Relaxed structures: Im-3m Nb(100) on I-42d CaGeN2(110)

5 cells of Nb(100) on 2 of CaGeN2(110), with [012] along [001]; the film is strained by +4.3% and −4.1% in the plane and +0.1% along its normal. The learned potential PET-MAD placed the film on the substrate, for up to three pairs of terminations. DFT then relaxed up to 6 Å on each side of the interface, with the rest of the substrate held and the rest of the film rigid, and the same atoms of each slab alone.

The interface (Ca20Ge20N40Nb35), relaxed in r2SCAN+rVV10:
115
Lattice="4.7829 5.2024 0 -5.6585 5.2024 0 0 0 43.2" pbc="T T F"
N -1.211 5.138 6.892
N 4.01 5.138 6.892
Ca -0.342 2.442 7.018
Ca -0.779 7.644 7.018
Ge -2.823 5.354 7.528
Ge 2.398 5.353 7.528
N -3.797 6.898 7.623
N 1.424 6.898 7.623
N -3.385 4.334 8.924
N 1.835 4.334 8.924
Ca -5.529 5.261 9.119
Ca -0.309 5.261 9.119
Ge 2.38 2.594 9.181
Ge 1.943 7.796 9.181
N -1.043 2.167 9.417
N -1.481 7.369 9.417
N 1.563 2.141 10.781
N 1.125 7.343 10.781
Ge -0.22 2.609 11.052
Ca -2.995 5.225 11.104
Ca 2.226 5.225 11.104
Ge -0.658 7.811 11.052
N -0.801 4.347 11.363
N -1.239 9.55 11.363
N -0.593 1.745 12.674
N -1.031 6.947 12.674
Ge 0 0 12.979
Ca -2.829 2.601 12.979
Ca 2.391 2.601 12.979
Ge -0.438 5.202 12.979
N -3.87 4.758 13.283
N 1.351 4.758 13.283
N -1.26 4.758 14.596
N 3.961 4.758 14.596
Ca -0.219 2.601 14.9
Ge -3.048 5.202 14.9
Ge 2.173 5.202 14.9
Ca -0.657 7.803 14.9
N -3.641 6.947 15.204
N 1.58 6.947 15.204
N -3.422 4.346 16.518
N 1.799 4.346 16.518
Ca 0 0 16.822
Ge -2.829 2.601 16.822
Ge 2.391 2.601 16.822
Ca -0.438 5.202 16.822
N -1.041 2.157 17.126
N -1.479 7.359 17.126
N 1.57 2.157 18.439
N 1.132 7.359 18.439
Ge -0.219 2.601 18.744
Ca -3.048 5.202 18.744
Ca 2.173 5.202 18.744
Ge -0.657 7.803 18.744
N -0.812 4.346 19.048
N -1.249 9.549 19.048
N -0.593 1.743 20.36
N -0.993 6.964 20.371
Ca -2.78 2.662 20.601
Ca 2.414 2.626 20.656
Ge -5.647 5.206 20.652
Ge -0.437 5.21 20.673
N -3.857 4.798 20.929
N 1.341 4.745 20.992
N 3.985 4.699 22.263
N -1.267 4.813 22.3
Ge -3.095 5.213 22.575
Ge 2.224 5.201 22.566
Ca -0.564 7.81 22.584
Ca -0.358 2.539 22.652
N -3.581 7.018 22.811
N 1.921 7.001 22.779
N -3.655 4.216 24.028
N 1.894 4.464 24.319
Ge 2.23 2.581 24.476
Ca -0.479 5.268 24.466
Ge 1.888 7.754 24.492
Ca -1.061 9.963 24.597
N -1.425 7.584 25.024
N -1.044 2.934 25.051
Nb 1.855 5.317 26.496
Nb -0.162 1.742 26.551
Nb 0.111 7.81 26.564
Nb -1.925 3.984 26.718
Nb -2.679 7.25 26.829
Nb 3.753 4.286 28.197
Nb 0.682 3.302 28.321
Nb -3.874 5.191 28.286
Nb -0.683 6.129 28.359
Nb 2.365 7.317 28.376
Nb -0.22 1.127 29.926
Nb -1.609 4.225 29.937
Nb 1.502 5.279 29.933
Nb 0.143 8.374 29.929
Nb -2.865 7.343 29.974
Nb 0.602 3.212 31.587
Nb 3.647 4.253 31.587
Nb -3.75 5.293 31.587
Nb -0.705 6.333 31.587
Nb 2.34 7.374 31.587
Nb -0.268 1.133 33.249
Nb -1.575 4.254 33.249
Nb 1.47 5.295 33.249
Nb -2.881 7.375 33.249
Nb 0.163 8.416 33.249
Nb 0.598 3.21 34.909
Nb 3.643 4.25 34.909
Nb -3.754 5.291 34.909
Nb -0.709 6.331 34.909
Nb 2.336 7.372 34.909
Nb -0.275 1.129 36.385
Nb -1.582 4.25 36.385
Nb 1.463 5.29 36.385
Nb -2.889 7.371 36.385
Nb 0.156 8.412 36.385

The strained slab of Im-3m Nb(100) alone (Nb35), relaxed in r2SCAN+rVV10:
35
Lattice="4.7829 5.2024 0 -5.6585 5.2024 0 0 0 23.04" pbc="T T F"
Nb -0.132 1.176 6.74
Nb -1.438 4.299 6.74
Nb 1.606 5.338 6.74
Nb -2.745 7.419 6.74
Nb 0.301 8.46 6.74
Nb -2.309 2.218 8.205
Nb 0.735 3.258 8.205
Nb 3.78 4.299 8.204
Nb -3.616 5.34 8.204
Nb -0.571 6.38 8.205
Nb -0.135 1.18 9.841
Nb -1.442 4.301 9.841
Nb 1.603 5.341 9.841
Nb -2.749 7.423 9.841
Nb 0.296 8.463 9.841
Nb -2.313 2.227 11.52
Nb 0.732 3.267 11.52
Nb 3.777 4.307 11.52
Nb -3.62 5.348 11.52
Nb -0.575 6.388 11.52
Nb -0.137 1.188 13.182
Nb -1.444 4.309 13.182
Nb 1.6 5.349 13.182
Nb -2.751 7.43 13.182
Nb 0.294 8.471 13.182
Nb -2.317 2.224 14.842
Nb 0.728 3.265 14.842
Nb 3.773 4.305 14.842
Nb -3.623 5.346 14.842
Nb -0.578 6.386 14.842
Nb -0.145 1.183 16.317
Nb -1.452 4.305 16.317
Nb 1.593 5.345 16.317
Nb -2.759 7.426 16.317
Nb 0.286 8.467 16.317
